Relaxed surfaces of VAlMg2Rh4 (Fd-3m)

Miller indices refer to the conventional cell with roughly a = 12.1 Å. A slab's termination, or an adsorbate's site, needn't be the most stable one. Unless it was free, the lattice is the bulk crystal's, which may come from another functional.

A (210) slab (16 Al, 32 Mg, 64 Rh and 16 V atoms), relaxed in r2SCAN with the first 40 atoms held:
128
Lattice="12.1007 0 0 -6.0504 13.529 0 0 0 25.3628" pbc="T T F"
Rh 1.513 3.382 11.339
Rh 4.583 3.382 11.339
Rh 7.563 3.382 11.339
Rh 10.543 3.382 11.339
Rh 4.538 10.106 11.318
Rh -4.538 10.167 11.298
Rh 1.513 10.126 11.38
Rh -1.513 10.188 11.359
Mg 9.096 1.326 12.024
Al 0 1.353 12.015
Mg 3.005 1.38 12.006
V 6.05 1.353 12.015
Al -3.025 8.117 12.015
Mg -0.02 8.108 11.988
V 3.025 8.117 12.015
Mg 6.07 8.126 12.042
Rh 7.563 6.047 12.671
Rh -1.513 6.068 12.732
Rh 1.513 6.129 12.712
Rh 4.538 6.108 12.651
Rh -4.492 12.853 12.692
Rh -1.513 12.853 12.692
Rh 1.467 12.853 12.692
Rh 4.538 12.853 12.692
Mg 0.02 4.05 13.341
Al 3.025 4.059 13.368
Mg 6.03 4.068 13.395
V 9.076 4.059 13.368
Mg -3.045 10.796 13.377
V 0 10.823 13.368
Al 6.05 10.823 13.368
Mg 3.045 10.85 13.359
Rh 4.538 1.989 14.024
Rh 7.563 2.05 14.004
Rh -1.467 8.794 14.045
Rh 1.513 8.794 14.045
Rh 4.492 8.794 14.045
Rh 7.563 8.794 14.045
Rh 1.513 2.009 14.085
Rh 10.588 2.07 14.065
Rh 10.631 1.935 7.437
Rh 4.417 8.4 7.402
Rh 1.486 1.874 7.455
Rh 4.455 1.99 7.498
Rh 7.699 2.049 7.518
Mg 6.091 6.436 7.479
Mg -3.014 13.333 7.504
Rh 7.137 8.93 7.56
Mg 3.06 13.339 7.596
Mg -0.035 6.753 7.801
Al 6.029 0.098 8.049
V 0.055 0.154 8.132
Al 8.997 6.676 8.119
V 3.141 6.706 8.158
Rh 1.566 4.863 8.608
Rh 7.587 4.726 8.735
Rh -1.585 4.753 8.658
Rh 4.472 4.766 8.673
Rh 4.644 11.515 8.692
Rh -4.583 11.584 8.661
Rh -1.49 11.611 8.74
Rh 1.417 11.637 8.721
Mg -2.944 9.487 9.073
Mg 2.904 9.556 9.089
V 9.109 2.698 9.202
Al 3 2.745 9.331
Mg 6.031 2.725 9.297
Mg 0.024 2.822 9.31
V 6.027 9.55 9.333
Al -0.005 9.562 9.377
Rh -1.496 7.495 9.917
Rh 1.511 7.47 9.922
Rh 1.567 0.666 9.973
Rh 4.486 0.695 10.027
Rh 7.598 0.723 10.013
Rh 10.575 0.673 9.95
Rh 4.567 7.457 9.996
Rh 7.487 7.454 9.959
V 6.046 5.411 10.534
V -3.037 12.151 10.501
Al -0.008 5.423 10.616
Al 3.026 12.167 10.616
Mg 2.986 5.399 10.703
Mg 9.106 5.451 10.685
Mg 0.002 12.217 10.698
Mg 6.055 12.2 10.718
Mg 9.034 6.757 14.632
Mg -6.046 13.522 14.626
Mg 3.053 6.675 14.651
Al 6.058 6.767 14.74
Mg 0.008 13.49 14.683
Al 3.008 13.51 14.713
V 3.054 0.001 14.792
V -0.013 6.782 14.816
Rh -1.475 4.704 15.376
Rh 1.429 4.706 15.404
Rh 4.575 4.677 15.449
Rh 7.548 4.702 15.439
Rh -1.528 11.408 15.416
Rh 1.54 11.378 15.44
Rh 4.541 11.448 15.505
Rh -4.529 11.469 15.472
V 3.044 9.349 15.932
Al 6.046 2.601 16.019
Al -3.037 9.381 16.026
V -0.012 2.664 16.062
Mg 8.95 2.674 16.242
Mg 3.121 2.732 16.256
Mg 6.084 9.443 16.454
Mg -0.024 9.482 16.467
Rh 4.482 0.584 16.636
Rh 7.544 0.595 16.639
Rh -1.576 7.349 16.606
Rh 1.562 7.433 16.584
Rh 4.451 7.42 16.628
Rh 1.518 0.622 16.733
Rh 10.606 0.653 16.674
Rh 7.646 7.283 16.698
V 6.074 12.462 17.135
V 9.178 5.407 17.203
Al 2.956 5.485 17.247
Al 0.006 12.339 17.205
Mg 6.008 5.459 17.573
Mg -3.011 12.114 17.587
Mg 3.004 12.183 17.581
Rh 1.162 3.253 17.819
Mg 0.037 5.718 17.861
Rh -1.612 3.71 17.961

A (210) slab (16 Al, 32 Mg, 64 Rh and 16 V atoms), relaxed in r2SCAN with the first 48 atoms held:
128
Lattice="12.1007 0 0 -6.0504 13.529 0 0 0 26.0482" pbc="T T F"
Rh 7.563 6.047 11.298
Rh 1.513 6.129 11.339
Rh 4.538 6.108 11.277
Rh -4.492 12.853 11.318
Rh -1.513 12.853 11.318
Rh 1.467 12.853 11.318
Rh 4.538 12.853 11.318
Rh -1.513 6.068 11.359
Mg 0.02 4.05 11.968
Al 3.025 4.059 11.995
Mg 6.03 4.068 12.022
V 9.076 4.059 11.995
Mg -3.045 10.796 12.004
V 0 10.823 11.995
Al 6.05 10.823 11.995
Mg 3.045 10.85 11.986
Rh 7.563 2.05 12.63
Rh 1.513 2.009 12.712
Rh 4.538 1.989 12.651
Rh 10.588 2.07 12.692
Rh -1.467 8.794 12.671
Rh 1.513 8.794 12.671
Rh 4.492 8.794 12.671
Rh 7.563 8.794 12.671
V 3.025 0 13.348
Al 9.076 0 13.348
V 0 6.765 13.348
Al 6.05 6.765 13.348
Mg 9.056 6.791 13.339
Mg 6.03 13.52 13.321
Mg 6.07 0.009 13.375
Mg 3.045 6.738 13.357
Rh -1.513 4.735 14.024
Rh 1.467 4.735 14.024
Rh 4.538 4.735 14.024
Rh 7.609 4.735 14.024
Rh -4.538 11.54 14.045
Rh -1.513 11.52 13.983
Rh 1.513 11.459 14.004
Rh 4.538 11.479 14.065
V 0 2.706 14.701
Mg 3.045 2.733 14.692
Al 6.05 2.706 14.701
Mg 9.056 2.679 14.71
Al -3.025 9.47 14.701
Mg -0.02 9.479 14.727
V 3.025 9.47 14.701
Mg 6.07 9.461 14.674
Rh 7.665 4.276 7.403
Mg 6.021 2.255 7.458
Rh 4.96 4.704 7.569
Mg 0.048 2.598 7.808
Al 3.109 2.568 8.127
V 8.96 2.625 8.181
Rh 1.593 0.632 8.738
Rh 10.51 0.761 8.684
Rh 7.493 7.297 8.715
Rh 4.507 0.6 8.784
Rh 7.61 0.659 8.761
Rh -1.463 7.517 8.795
Rh 4.498 7.466 8.753
Rh 1.548 7.561 8.832
Mg 0.006 11.994 8.786
Mg 6.013 12.077 8.902
Mg 2.943 5.397 9.067
Mg 9.214 5.435 9.092
V 6.047 5.583 9.294
Al -0.003 5.511 9.386
Al 3.042 12.175 9.351
V -3.03 12.173 9.477
Rh -1.497 3.392 9.912
Rh 1.486 3.441 9.903
Rh 4.627 3.386 9.962
Rh 7.529 3.4 9.993
Rh 4.464 10.149 9.995
Rh -4.489 10.25 9.951
Rh -1.554 10.244 9.993
Rh 1.511 10.219 10.072
V 6.067 1.322 10.525
V 3.02 8.171 10.513
Al 0.004 1.333 10.611
Al -3.04 8.15 10.606
Mg 6.075 8.211 10.635
Mg 9.107 1.347 10.725
Mg 3.001 1.427 10.693
Mg -0.022 8.188 10.67
Rh 1.558 7.444 15.33
Rh 1.482 0.66 15.374
Rh 4.517 0.675 15.446
Rh 10.662 0.667 15.402
Rh -1.568 7.42 15.363
Rh 4.496 7.465 15.413
Rh 7.532 0.646 15.451
Rh 7.604 7.477 15.457
Mg 6.065 5.393 15.935
Mg 0.005 5.446 16.01
Al 3.011 5.4 16.021
Al 0.011 12.06 16.004
V 6.055 12.091 16.044
V 9.094 5.501 16.154
Mg -2.886 12.092 16.218
Mg 2.934 12.159 16.236
Rh 1.553 10.011 16.612
Rh -1.513 3.385 16.733
Rh -1.453 10.012 16.666
Rh 4.553 10.048 16.69
Rh 7.487 10.154 16.688
Rh 1.537 3.327 16.759
Rh 4.526 3.313 16.845
Rh 7.57 3.335 16.83
V 2.87 1.297 17.239
Al 9.163 1.376 17.243
V 5.989 8.122 17.222
Al 0.028 8.078 17.369
Mg 6.046 1.258 17.554
Mg -0.057 1.475 17.754
Rh 4.893 12.622 17.83
Rh 1.559 6.131 17.93
Rh 4.57 6.071 17.922
Mg -3.085 8.336 17.907
Rh -1.581 6.136 17.966
Rh 7.528 6.087 17.981
Mg 3.057 8.309 17.985
Rh -4.405 13.105 17.963
V 6.039 4.331 18.461
Al 0.02 4.376 18.541
Mg 9.096 4.123 18.904
Mg 2.997 4.151 18.911

A (311) slab (12 Al, 24 Mg, 48 Rh and 12 V atoms), relaxed in r2SCAN with the first 36 atoms held:
96
Lattice="8.5565 0 0 -4.2783 14.1894 0 0 0 25.5193" pbc="T T F"
Rh 6.417 0.645 10.942
Rh -0.032 7.71 10.929
Rh 4.311 7.71 10.929
Rh 2.139 0.626 10.984
Mg 0.028 5.151 11.416
Mg 4.25 5.151 11.416
Mg -2.139 12.237 11.368
Mg 2.139 12.22 11.404
Rh -0.032 2.551 11.841
Rh 4.311 2.551 11.841
Rh -2.139 9.655 11.896
Rh 2.139 9.675 11.854
V 0 0 12.31
V 4.278 0 12.31
V -2.139 7.095 12.31
Al 2.139 7.095 12.31
Rh 6.417 4.534 12.725
Rh 2.139 4.515 12.767
Rh -0.032 11.639 12.78
Rh 4.311 11.639 12.78
Mg 2.139 1.969 13.217
Mg 0.028 9.038 13.204
Mg 4.25 9.038 13.204
Mg 6.417 1.952 13.253
Rh 2.139 13.564 13.637
Rh -0.032 6.479 13.692
Rh 4.311 6.479 13.692
Rh -2.139 13.544 13.679
Al 0 3.87 14.135
Al 4.278 3.87 14.135
V -2.139 10.965 14.135
Al 2.139 10.965 14.135
Rh 0.032 1.261 14.577
Rh 4.246 1.261 14.577
Rh -2.139 8.385 14.591
Rh 2.139 8.365 14.632
Mg 6.446 4.547 7.438
Rh -2.14 7.149 7.525
Mg 0.019 11.557 7.522
Rh 4.532 0.015 7.564
Mg 2.104 4.588 7.596
Mg 4.287 11.592 7.637
Rh 2.266 2.012 8.306
Rh -0.079 8.959 8.324
Rh 4.351 8.975 8.32
Rh 6.342 2.095 8.383
Al -2.073 13.602 8.728
V -0.132 6.522 8.787
V 4.41 6.516 8.784
V 2.018 13.504 8.805
Rh 0.008 4.013 9.096
Rh 4.266 4.083 9.051
Rh -2.118 11.093 9.053
Rh 2.147 11.066 9.066
Mg 0.042 1.305 9.323
Mg 2.141 8.409 9.376
Mg 4.244 1.394 9.625
Mg -2.145 8.529 9.637
Rh 2.128 5.873 9.934
Rh 6.424 5.773 10.009
Rh 0.019 12.916 10.041
Rh 4.253 12.952 9.974
V 6.442 3.193 10.344
Al 2.129 3.244 10.454
Al 0.009 10.333 10.456
Al 4.277 10.357 10.451
Mg 2.145 5.783 14.984
Mg 6.412 5.751 14.982
Mg 0.029 12.89 15.01
Mg 4.25 12.869 15.019
Rh 2.138 3.161 15.509
Rh 6.424 3.183 15.522
Rh 4.311 10.243 15.475
Rh -0.012 10.25 15.495
V 2.102 0.566 15.997
Al 6.415 0.562 16.027
V 0.046 7.658 15.992
V 4.242 7.706 15.988
Rh -2.147 12.178 16.391
Rh 2.162 12.218 16.431
Rh 0.061 5.093 16.465
Rh 4.212 5.137 16.482
Mg -0.208 2.516 17.15
Mg 4.485 2.574 17.13
Rh -2.048 7.089 17.117
Mg -1.964 9.675 17.136
Mg 1.971 9.659 17.129
Rh 4.093 0.02 17.187
Rh 2.066 6.991 17.234
Rh -4.124 14.106 17.209
V 2.125 4.32 17.518
Al 6.417 4.71 17.528
Al 0.019 11.815 17.518
Al 4.267 11.55 17.587
Rh 4.268 8.815 17.911
Rh 2.147 2.031 18.046
